Relaxed structures: P63/mmc Al5C3N(0001) on P4mm PbTiO3(100)

5 cells of Al5C3N(0001) on 3 of PbTiO3(100), with [1-100] along [011]; the film is strained by +4.1% and −3.0% in the plane and −0.2% along its normal. The learned potential PET-MAD placed the film on the substrate, for up to three pairs of terminations. DFT then relaxed up to 6 Å on each side of the interface, with the rest of the substrate held and the rest of the film rigid, and the same atoms of each slab alone.

The strained slab of P63/mmc Al5C3N(0001) alone (50 Al, 30 C and 10 N atoms), relaxed in r2SCAN+rVV10:
90
Lattice="3.8953 4.1329 0 -7.7907 4.1329 0 0 0 32" pbc="T T F"
Al -3.953 2.938 6.631
Al -0.837 3.764 6.631
Al 2.28 4.591 6.631
Al -6.29 5.418 6.631
Al -3.174 6.244 6.631
C -2.126 2.339 6.85
C 0.991 3.166 6.849
C -4.463 4.819 6.849
C -1.346 5.645 6.849
C -3.683 8.125 6.849
Al -2.133 2.376 8.787
Al 0.983 3.202 8.787
Al -7.587 4.029 8.787
Al -4.471 4.855 8.787
Al -1.354 5.682 8.787
C -3.938 2.874 9.788
C -0.822 3.701 9.788
C 2.295 4.528 9.788
C -6.275 5.354 9.788
C -3.159 6.181 9.788
Al -0.289 1.718 10.782
Al -5.742 3.371 10.782
Al -2.626 4.198 10.782
Al 0.491 5.024 10.782
Al -4.963 6.678 10.782
C -0.295 1.746 12.697
C -5.748 3.4 12.697
C -2.632 4.226 12.697
C 0.484 5.053 12.697
C -4.969 6.706 12.697
Al -3.92 2.796 12.984
Al -0.803 3.622 12.984
Al 2.313 4.449 12.984
Al -6.257 5.275 12.984
Al -3.141 6.102 12.984
Al -0.295 1.746 14.965
N -3.921 2.801 14.966
Al -5.749 3.399 14.965
N -0.805 3.627 14.966
Al -2.633 4.226 14.965
N 2.312 4.454 14.966
Al 0.484 5.052 14.965
N -6.258 5.28 14.966
N -3.142 6.107 14.966
Al -4.97 6.705 14.965
Al -3.92 2.8 16.947
Al -0.804 3.627 16.947
Al 2.312 4.454 16.947
Al -6.257 5.28 16.947
Al -3.141 6.107 16.947
C -0.296 1.752 17.236
C -5.749 3.405 17.236
C -2.633 4.231 17.236
C 0.483 5.058 17.236
C -4.97 6.711 17.236
Al -0.287 1.718 19.154
Al -5.74 3.371 19.154
Al -2.624 4.197 19.154
Al 0.492 5.024 19.154
Al -4.962 6.677 19.154
C -3.931 2.859 20.147
C -0.815 3.686 20.147
C 2.301 4.512 20.147
C -6.269 5.339 20.147
C -3.152 6.165 20.147
Al -2.126 2.36 21.136
Al 0.99 3.186 21.136
Al -4.463 4.839 21.136
Al -1.347 5.666 21.136
Al -3.684 8.146 21.136
C -2.121 2.333 23.046
C 0.995 3.159 23.046
C -4.459 4.812 23.046
C -1.342 5.639 23.046
C -3.68 8.119 23.046
Al -3.95 2.94 23.363
Al -0.834 3.767 23.363
Al 2.282 4.593 23.363
Al -6.287 5.42 23.363
Al -3.171 6.246 23.363
Al -2.127 2.347 25.244
Al 0.989 3.173 25.244
Al -4.464 4.826 25.244
Al -1.348 5.653 25.244
Al -3.685 8.133 25.244
N -3.953 2.935 25.383
N -0.836 3.762 25.383
N 2.28 4.588 25.383
N -6.29 5.415 25.383
N -3.173 6.241 25.383

The interface (50 Al, 30 C, 10 N, 45 O, 15 Pb and 15 Ti atoms), relaxed in r2SCAN+rVV10:
165
Lattice="3.8953 4.1329 0 -7.7907 4.1329 0 0 0 51.84" pbc="T T F"
O -1.95 2.581 6.711
O 1.945 2.581 6.711
Pb -3.886 3.959 6.723
Pb 0.01 3.959 6.723
O -1.95 6.714 6.711
Pb -3.886 8.092 6.723
Ti -1.944 2.214 8.559
Ti 1.952 2.214 8.559
O -3.898 2.578 8.591
O -0.002 2.579 8.591
O -5.849 4.572 8.572
O -1.954 4.572 8.572
O 1.941 4.572 8.572
Ti -1.944 6.347 8.559
O -3.898 6.712 8.591
O -1.951 2.558 10.563
O 1.944 2.558 10.563
Pb -3.887 4.118 10.587
Pb 0.008 4.118 10.587
O -1.951 6.691 10.563
Pb -3.887 8.251 10.587
Ti -1.948 2.231 12.497
Ti 1.948 2.231 12.497
O -3.895 2.542 12.497
O 0 2.542 12.497
O -5.843 4.576 12.497
O -1.948 4.576 12.497
O 1.948 4.576 12.497
Ti -1.948 6.364 12.497
O -3.895 6.676 12.497
Pb 0 0.016 14.444
O -1.948 2.542 14.444
O 1.948 2.542 14.444
Pb -3.895 4.149 14.444
Pb 0 4.149 14.444
O -1.948 6.676 14.444
Ti -1.948 2.231 16.392
Ti 1.948 2.231 16.392
O -3.895 2.542 16.392
O 0 2.542 16.392
O -5.843 4.576 16.392
O -1.948 4.576 16.392
O 1.948 4.576 16.392
Ti -1.948 6.364 16.392
O -3.895 6.676 16.392
Pb 0 0.016 18.34
O -1.948 2.542 18.34
O 1.948 2.542 18.34
Pb -3.895 4.149 18.34
Pb 0 4.149 18.34
O -1.948 6.676 18.34
O -3.917 2.53 20.182
O 1.899 4.549 20.191
Ti -1.968 2.192 20.263
Ti 2.006 2.259 20.313
O -5.802 4.614 20.343
Ti -1.95 6.397 20.284
O -3.864 6.689 20.283
O -0.021 2.516 20.36
O -1.956 4.591 20.364
Pb -0.017 4.295 21.94
O -2.266 2.284 22.187
O 2.092 2.659 22.265
Pb -3.972 4.245 22.344
O -1.792 6.653 22.281
Pb -7.613 4.126 22.6
O -0.146 2.52 23.728
O -1.846 4.264 23.853
Ti -2.001 2.289 24.064
Ti 1.58 2.628 24.138
Ti -1.737 5.99 24.163
O 2.179 4.555 24.345
O -3.888 2.71 24.358
O -3.438 6.462 24.441
O -5.981 5.038 24.45
N -1.999 2.336 26.229
Al -3.879 2.927 26.302
N 1.095 3.044 26.253
Al 2.391 4.52 26.309
N -1.34 5.623 26.271
Al -6.181 5.145 26.359
Al -3.277 6.212 26.414
N -4.371 4.706 26.515
N -3.665 8.059 26.513
Al -0.731 3.734 26.554
Al 1.112 3.055 28.339
Al -1.313 5.634 28.35
Al -2.071 2.257 28.357
Al -4.386 4.734 28.413
Al -3.635 8.08 28.412
C -0.756 3.71 28.597
C -3.87 2.847 28.681
C 2.31 4.542 28.676
C -6.218 5.352 28.721
C -3.118 6.194 28.712
Al -3.874 2.825 30.593
Al -0.75 3.677 30.561
Al 2.34 4.504 30.593
Al -6.213 5.327 30.613
Al -3.102 6.157 30.608
C -2.076 2.357 31.594
C 1.04 3.184 31.594
C -7.53 4.01 31.594
C -4.413 4.837 31.594
C -1.297 5.663 31.594
Al -0.267 1.845 32.586
Al -5.721 3.498 32.586
Al -2.604 4.324 32.586
Al 0.512 5.151 32.586
Al -4.942 6.804 32.586
C -0.26 1.809 34.503
C -5.714 3.462 34.503
C -2.598 4.289 34.503
C 0.519 5.115 34.503
C -4.935 6.769 34.503
Al -2.088 2.413 34.791
Al 1.028 3.24 34.791
Al -7.542 4.067 34.791
Al -4.426 4.893 34.791
Al -1.309 5.72 34.791
Al -0.26 1.809 36.774
N -2.088 2.408 36.773
N 1.028 3.235 36.773
Al -5.714 3.462 36.774
N -7.542 4.061 36.773
Al -2.597 4.289 36.774
N -4.426 4.888 36.773
Al 0.519 5.115 36.774
N -1.309 5.714 36.773
Al -4.935 6.769 36.774
Al -2.088 2.408 38.756
Al 1.028 3.235 38.756
Al -7.542 4.061 38.756
Al -4.425 4.888 38.756
Al -1.309 5.715 38.756
C -0.26 1.803 39.044
C -5.713 3.457 39.044
C -2.597 4.283 39.044
C 0.519 5.11 39.044
C -4.934 6.763 39.044
Al -0.264 1.822 40.959
Al -5.717 3.475 40.959
Al -2.601 4.302 40.959
Al 0.515 5.128 40.959
Al -4.938 6.781 40.959
C -2.072 2.327 41.942
C 1.044 3.154 41.942
C -4.409 4.807 41.942
C -1.293 5.633 41.942
C -3.63 8.113 41.942
Al -3.877 2.829 42.948
Al -0.761 3.656 42.948
Al 2.356 4.482 42.948
Al -6.214 5.309 42.948
Al -3.098 6.136 42.948
C -3.886 2.856 44.892
C -0.77 3.683 44.892
C 2.347 4.51 44.892
C -6.223 5.336 44.892
C -3.107 6.163 44.892
Al -2.057 2.256 45.124
Al 1.059 3.083 45.124
Al -4.395 4.736 45.124
Al -1.278 5.562 45.124
Al -3.616 8.042 45.124

The strained slab of P63/mmc Al5C3N(0001) alone (50 Al, 30 C and 10 N atoms), relaxed in r2SCAN+rVV10:
90
Lattice="3.8953 4.1329 0 -7.7907 4.1329 0 0 0 32" pbc="T T F"
N -2.056 2.266 6.622
N 1.061 3.093 6.622
N -4.392 4.746 6.622
N -1.277 5.572 6.622
N -3.613 8.052 6.622
Al -3.882 2.858 6.759
Al -0.765 3.684 6.759
Al 2.351 4.511 6.759
Al -6.218 5.338 6.759
Al -3.102 6.165 6.759
Al -2.055 2.267 8.635
Al 1.061 3.094 8.635
Al -4.393 4.747 8.635
Al -1.276 5.574 8.635
Al -3.613 8.053 8.635
C -3.884 2.873 8.944
C -0.768 3.699 8.944
C 2.349 4.526 8.944
C -6.221 5.353 8.944
C -3.105 6.179 8.944
Al -3.877 2.841 10.857
Al -0.76 3.668 10.857
Al 2.356 4.494 10.857
Al -6.214 5.321 10.857
Al -3.098 6.147 10.857
C -2.075 2.352 11.853
C 1.042 3.178 11.853
C -7.528 4.005 11.853
C -4.412 4.831 11.853
C -1.295 5.658 11.853
Al -0.266 1.839 12.845
Al -5.719 3.492 12.845
Al -2.603 4.319 12.845
Al 0.514 5.146 12.845
Al -4.94 6.799 12.845
C -0.259 1.804 14.763
C -5.712 3.457 14.763
C -2.596 4.284 14.763
C 0.52 5.11 14.763
C -4.933 6.763 14.763
Al -2.087 2.408 15.051
Al 1.03 3.235 15.051
Al -7.54 4.061 15.051
Al -4.424 4.888 15.051
Al -1.308 5.715 15.051
Al -0.259 1.804 17.033
N -2.087 2.403 17.033
N 1.03 3.229 17.033
Al -5.712 3.457 17.033
N -7.54 4.056 17.033
Al -2.596 4.284 17.033
N -4.424 4.882 17.033
Al 0.521 5.11 17.033
N -1.308 5.709 17.033
Al -4.933 6.763 17.033
Al -2.086 2.403 19.016
Al 1.03 3.23 19.016
Al -7.54 4.056 19.016
Al -4.424 4.883 19.016
Al -1.307 5.709 19.016
C -0.258 1.798 19.304
C -5.712 3.451 19.304
C -2.595 4.278 19.304
C 0.521 5.104 19.304
C -4.933 6.758 19.304
Al -0.262 1.817 21.218
Al -5.716 3.47 21.218
Al -2.599 4.296 21.218
Al 0.517 5.123 21.218
Al -4.937 6.776 21.218
C -2.07 2.322 22.202
C 1.046 3.148 22.202
C -4.408 4.802 22.202
C -1.291 5.628 22.202
C -3.628 8.108 22.202
Al -3.875 2.824 23.207
Al -0.759 3.65 23.207
Al 2.357 4.477 23.207
Al -6.212 5.304 23.207
Al -3.096 6.13 23.207
C -3.884 2.851 25.151
C -0.768 3.678 25.151
C 2.348 4.504 25.151
C -6.221 5.331 25.151
C -3.105 6.157 25.151
Al -2.056 2.251 25.383
Al 1.061 3.077 25.383
Al -4.393 4.73 25.383
Al -1.277 5.557 25.383
Al -3.614 8.037 25.383

The interface (50 Al, 30 C, 10 N, 45 O, 15 Pb and 15 Ti atoms), relaxed in r2SCAN+rVV10:
165
Lattice="3.8953 4.1329 0 -7.7907 4.1329 0 0 0 51.84" pbc="T T F"
O -3.892 2.51 6.565
O 0.003 2.51 6.565
O -3.892 6.643 6.565
O -5.842 4.601 6.675
O -1.947 4.601 6.675
O 1.948 4.601 6.675
Ti -1.95 2.236 6.754
Ti 1.946 2.236 6.754
Ti -1.95 6.369 6.754
Pb 0 0.076 8.418
Pb -3.896 4.209 8.418
Pb 0 4.209 8.418
O -1.948 2.512 8.563
O 1.948 2.512 8.563
O -1.948 6.645 8.563
Ti -1.954 2.227 10.549
Ti 1.941 2.227 10.549
O -3.894 2.549 10.526
O 0.001 2.549 10.526
O -5.844 4.594 10.529
O -1.949 4.594 10.529
O 1.946 4.594 10.529
Ti -1.954 6.36 10.549
O -3.894 6.682 10.526
Pb 0 0.016 12.463
O -1.948 2.542 12.463
O 1.948 2.542 12.463
Pb -3.895 4.149 12.463
Pb 0 4.149 12.463
O -1.948 6.676 12.463
Ti -1.948 2.231 14.41
Ti 1.948 2.231 14.41
O -3.895 2.542 14.41
O 0 2.542 14.41
O -5.843 4.576 14.41
O -1.948 4.576 14.41
O 1.948 4.576 14.41
Ti -1.948 6.364 14.41
O -3.895 6.676 14.41
Pb 0 0.016 16.358
O -1.948 2.542 16.358
O 1.948 2.542 16.358
Pb -3.895 4.149 16.358
Pb 0 4.149 16.358
O -1.948 6.676 16.358
Ti -1.948 2.231 18.305
Ti 1.948 2.231 18.305
O -3.895 2.542 18.305
O 0 2.542 18.305
O -5.843 4.576 18.305
O -1.948 4.576 18.305
O 1.948 4.576 18.305
Ti -1.948 6.364 18.305
O -3.895 6.676 18.305
Pb -0.022 0.018 20.213
O 1.953 2.537 20.246
O -1.931 2.564 20.242
Pb -3.897 4.15 20.21
Pb -0.033 4.13 20.245
O -1.952 6.689 20.241
O -5.81 4.585 22.146
O -3.888 6.703 22.145
Ti -2.033 2.185 22.23
Ti 1.933 2.242 22.203
O 0.027 2.513 22.218
O -3.922 2.558 22.163
O 1.887 4.511 22.231
O -1.879 4.654 22.224
Ti -1.966 6.432 22.203
O -1.934 2.602 24.004
Pb -0.204 4.046 24.035
Pb 3.793 4.185 24.025
Pb -4.032 4.301 24.008
O 2.192 2.339 24.223
O -2.038 6.861 24.22
Al -5.446 6.264 26.136
Al -2.178 6.949 26.153
C -4.849 4.327 26.631
C -4.053 7.619 26.634
Al -0.718 1.268 26.704
Al -2.982 3.686 26.707
C 0.59 2.679 26.816
Al 0.103 4.568 26.839
C -1.732 5.139 26.823
C -2.519 1.836 26.957
Al -4.917 4.31 28.6
Al -4.033 7.446 28.577
Al 0.653 2.585 28.737
Al -1.759 5.185 28.747
Al -2.494 1.839 28.846
C -0.687 1.318 29.74
C -3.064 3.819 29.716
C 0.076 4.627 29.736
C -5.362 6.231 29.676
C -2.276 7.093 29.681
Al -4.37 2.507 30.705
Al -1.207 3.327 30.711
Al 1.915 4.106 30.698
Al -6.709 4.891 30.692
Al -3.603 5.731 30.698
C -4.346 2.434 32.617
C -1.23 3.261 32.617
C 1.886 4.087 32.617
C -6.684 4.914 32.617
C -3.567 5.74 32.617
Al -0.721 1.385 32.904
Al -3.059 3.865 32.904
Al 0.058 4.691 32.904
Al -5.396 6.344 32.904
Al -2.28 7.171 32.904
N -0.72 1.38 34.886
Al -4.346 2.434 34.885
Al -1.23 3.261 34.885
N -3.057 3.86 34.886
Al 1.887 4.088 34.885
N 0.059 4.686 34.886
Al -6.683 4.914 34.885
Al -3.567 5.741 34.885
N -5.395 6.339 34.886
N -2.278 7.166 34.886
Al -0.721 1.38 36.867
Al -3.058 3.86 36.867
Al 0.058 4.686 36.867
Al -5.395 6.34 36.867
Al -2.279 7.166 36.867
C -4.345 2.429 37.156
C -1.229 3.255 37.156
C 1.887 4.082 37.156
C -6.683 4.909 37.156
C -3.566 5.735 37.156
Al -4.354 2.463 39.073
Al -1.238 3.29 39.073
Al 1.878 4.116 39.073
Al -6.691 4.943 39.073
Al -3.575 5.769 39.073
C -0.71 1.321 40.066
C -3.047 3.801 40.066
C 0.069 4.628 40.066
C -5.384 6.281 40.066
C -2.268 7.107 40.066
Al -2.515 1.821 41.056
Al 0.601 2.647 41.056
Al -4.853 4.301 41.056
Al -1.736 5.127 41.056
Al -4.073 7.607 41.056
C -2.52 1.848 42.966
C 0.597 2.675 42.966
C -4.857 4.328 42.966
C -1.741 5.154 42.966
C -4.078 7.634 42.966
Al -0.691 1.24 43.283
Al -3.028 3.72 43.283
Al 0.088 4.547 43.283
Al -5.365 6.2 43.283
Al -2.249 7.027 43.283
Al -2.514 1.834 45.164
Al 0.602 2.66 45.164
Al -4.851 4.314 45.164
Al -1.735 5.14 45.164
Al -4.072 7.62 45.164
N -0.689 1.246 45.303
N -3.026 3.725 45.303
N 0.09 4.552 45.303
N -5.363 6.205 45.303
N -2.247 7.032 45.303
